Relaxed surfaces of SePb3Te2 (P-3m1)

Miller indices refer to the conventional cell with roughly a = 4.5 Å, c = 10.9 Å. A slab's termination, or an adsorbate's site, needn't be the most stable one. Unless it was free, the lattice is the bulk crystal's, which may come from another functional.

A (01-12) slab (15 Pb, 5 Se and 10 Te atoms), relaxed in r2SCAN+rVV10:
30
Lattice="4.5072 0 0 0 13.5078 0 0 0 27.3463" pbc="T T F"
Te 2.254 6.83 7.217
Te 2.254 2.195 7.32
Pb 0 4.517 7.435
Pb 0 9.191 7.394
Se 2.254 11.288 7.485
Pb 0 13.402 7.565
Pb 2.254 6.763 10.344
Te 0 9.064 10.443
Pb 2.254 11.38 10.406
Pb 2.254 2.133 10.453
Te 0 4.447 10.497
Se 0 13.505 10.455
Pb 0 0.149 13.594
Te 2.254 6.694 13.636
Se 2.254 2.256 13.673
Pb 0 9.01 13.673
Te 2.254 11.326 13.71
Pb 0 4.363 13.752
Te 0 0.065 16.849
Pb 2.254 2.378 16.894
Se 0 4.515 16.892
Pb 2.254 6.64 16.941
Te 0 8.955 16.904
Pb 2.254 11.257 17.002
Pb 0 4.618 19.781
Se 2.254 6.732 19.862
Pb 0 13.503 19.912
Te 2.254 2.316 20.026
Pb 0 8.829 19.952
Te 2.254 11.189 20.129

A (01-13) slab (30 Pb, 10 Se and 20 Te atoms), relaxed in r2SCAN+rVV10:
60
Lattice="9.0144 0 0 -2.2536 16.0824 0 0 0 27.7975" pbc="T T F"
Pb -0.004 3.454 7.479
Te 2.253 1.55 7.7
Te 6.732 1.562 7.697
Pb 6.749 15.552 8.335
Pb 2.269 15.349 8.438
Se 0.032 13.31 8.718
Se 4.447 13.304 8.719
Pb 2.234 11.312 9.122
Pb 6.787 11.281 9.105
Te -0.023 8.876 9.27
Te 4.512 8.9 9.293
Pb 6.718 6.726 9.947
Pb 2.295 6.721 9.952
Te 4.495 4.347 10.302
Te 0.003 4.371 10.39
Pb 2.283 2.127 10.789
Pb 6.73 2.135 10.782
Se 2.256 16.064 11.207
Se 6.754 16.057 11.164
Pb -0.048 14.005 11.521
Pb 4.544 13.991 11.525
Te 2.251 11.726 12.136
Te 6.762 11.716 12.11
Pb 0.017 9.418 12.325
Pb 4.489 9.43 12.348
Te 2.24 7.171 12.946
Te 6.774 7.173 12.943
Pb 4.514 4.86 13.356
Pb -0.004 4.85 13.558
Se 2.254 2.842 13.899
Se 6.761 2.842 13.899
Pb 4.511 0.834 14.24
Pb -0.006 0.825 14.442
Te 0.014 14.596 14.852
Te 4.494 14.593 14.854
Pb 6.779 12.337 15.449
Pb 2.237 12.349 15.472
Te 0.002 10.041 15.661
Te 4.506 10.051 15.687
Pb 2.302 7.762 16.277
Pb 6.724 7.775 16.273
Se -0.003 5.702 16.591
Se 4.514 5.71 16.634
Pb 6.792 3.549 17.016
Pb 2.224 3.558 17.009
Te 4.505 1.313 17.408
Te 0.012 1.338 17.496
Pb -0.041 15.046 17.846
Pb 4.551 15.04 17.851
Te 2.277 12.89 18.528
Te 6.756 12.867 18.504
Pb 0.019 10.455 18.675
Pb 4.481 10.486 18.693
Se 2.221 8.457 19.08
Se 6.821 8.463 19.079
Pb -0.016 6.418 19.36
Pb 4.519 6.215 19.463
Te 2.254 4.135 20.098
Te 6.789 4.123 20.101
Pb 4.511 2.23 20.319

A (12-32) slab (24 Pb, 8 Se and 16 Te atoms), relaxed in r2SCAN+rVV10:
48
Lattice="11.9093 0 0 -3.4116 11.4266 0 0 0 24.4787" pbc="T T F"
Te 6.864 3.775 7.182
Te 1.553 7.523 7.187
Pb 4.289 5.775 7.411
Se 0.001 0.007 7.495
Pb 9.539 1.96 7.547
Pb -1.044 9.541 7.576
Te 6.016 8.002 8.508
Te 4.156 0.333 8.617
Pb 3.211 9.695 8.613
Pb 8.502 5.9 8.687
Pb 1.474 2.101 8.807
Se -0.916 4.059 8.77
Pb 6.016 2.731 9.913
Pb 0.73 6.505 9.926
Pb 7.782 10.363 10.035
Te 8.53 0.733 10.137
Te 3.389 4.622 10.061
Se -1.7 8.423 10.105
Pb 5.159 6.92 11.35
Te 2.497 8.761 11.413
Pb -0.132 10.662 11.445
Se 0.863 1.17 11.455
Pb 10.334 3.056 11.462
Te 7.721 4.969 11.487
Te 5.041 1.508 12.992
Pb 2.428 3.421 13.016
Se -0.01 5.308 13.024
Pb 9.483 7.242 13.034
Te 6.853 9.143 13.066
Pb 4.192 10.984 13.129
Te 4.233 5.745 14.342
Te 9.373 1.855 14.418
Pb 1.568 7.541 14.443
Se -0.859 9.481 14.373
Pb 6.747 3.746 14.566
Pb -3.289 11.399 14.552
Se 1.769 2.418 15.709
Pb -0.621 4.376 15.671
Pb 4.26 0.577 15.792
Te 8.606 6.144 15.862
Pb 6.14 8.209 15.865
Te 3.334 9.902 15.97
Pb 3.223 4.517 16.932
Pb -1.514 8.363 16.902
Se 0.852 6.47 16.984
Pb 8.473 0.702 17.067
Te 5.898 2.703 17.297
Te 7.798 10.38 17.292

A (01-11) slab (24 Pb, 8 Se and 16 Te atoms), relaxed in r2SCAN+rVV10:
48
Lattice="9.0144 0 0 -2.2536 11.6941 0 0 0 29.138" pbc="T T F"
Se -2.248 11.686 7.482
Pb 2.004 1.845 8.099
Pb 6.993 1.82 8.112
Te -0.021 4.123 8.38
Te 4.509 4.236 8.421
Pb 6.627 6.325 9.148
Pb 2.359 6.307 9.159
Te 4.466 8.67 9.511
Te 0.028 8.68 9.576
Pb 6.774 10.74 10.183
Pb 2.217 10.758 10.356
Se 2.226 1.291 10.917
Se 6.795 1.295 10.935
Pb 4.512 3.277 11.387
Pb -0.008 3.314 11.546
Te 2.264 5.586 12.112
Te 6.756 5.6 12.096
Pb -0.004 7.871 12.544
Pb 4.505 7.884 12.636
Te 2.256 10.094 13.3
Te 6.772 10.025 13.45
Pb 2.173 0.616 13.927
Pb 6.843 0.606 13.916
Se -0.001 2.623 14.545
Se 4.508 2.588 14.593
Pb 2.334 4.595 15.211
Pb 6.679 4.606 15.222
Te 4.496 6.881 15.688
Te -0.002 6.812 15.838
Pb 6.763 9.022 16.502
Pb 2.257 9.035 16.594
Te -0.01 11.32 17.026
Te 4.512 11.306 17.042
Pb 4.515 1.898 17.592
Pb -0.005 1.934 17.751
Se 2.281 3.921 18.221
Se 6.727 3.916 18.203
Pb 0.036 6.147 18.782
Pb 4.494 6.165 18.955
Te 2.226 8.226 19.562
Te 6.802 8.236 19.627
Pb -0.105 10.598 19.979
Pb 4.641 10.581 19.99
Te -0.002 0.975 20.717
Te 4.528 1.088 20.758
Pb 2.503 3.367 21.039
Pb 6.529 3.391 21.026
Se 4.502 5.22 21.656
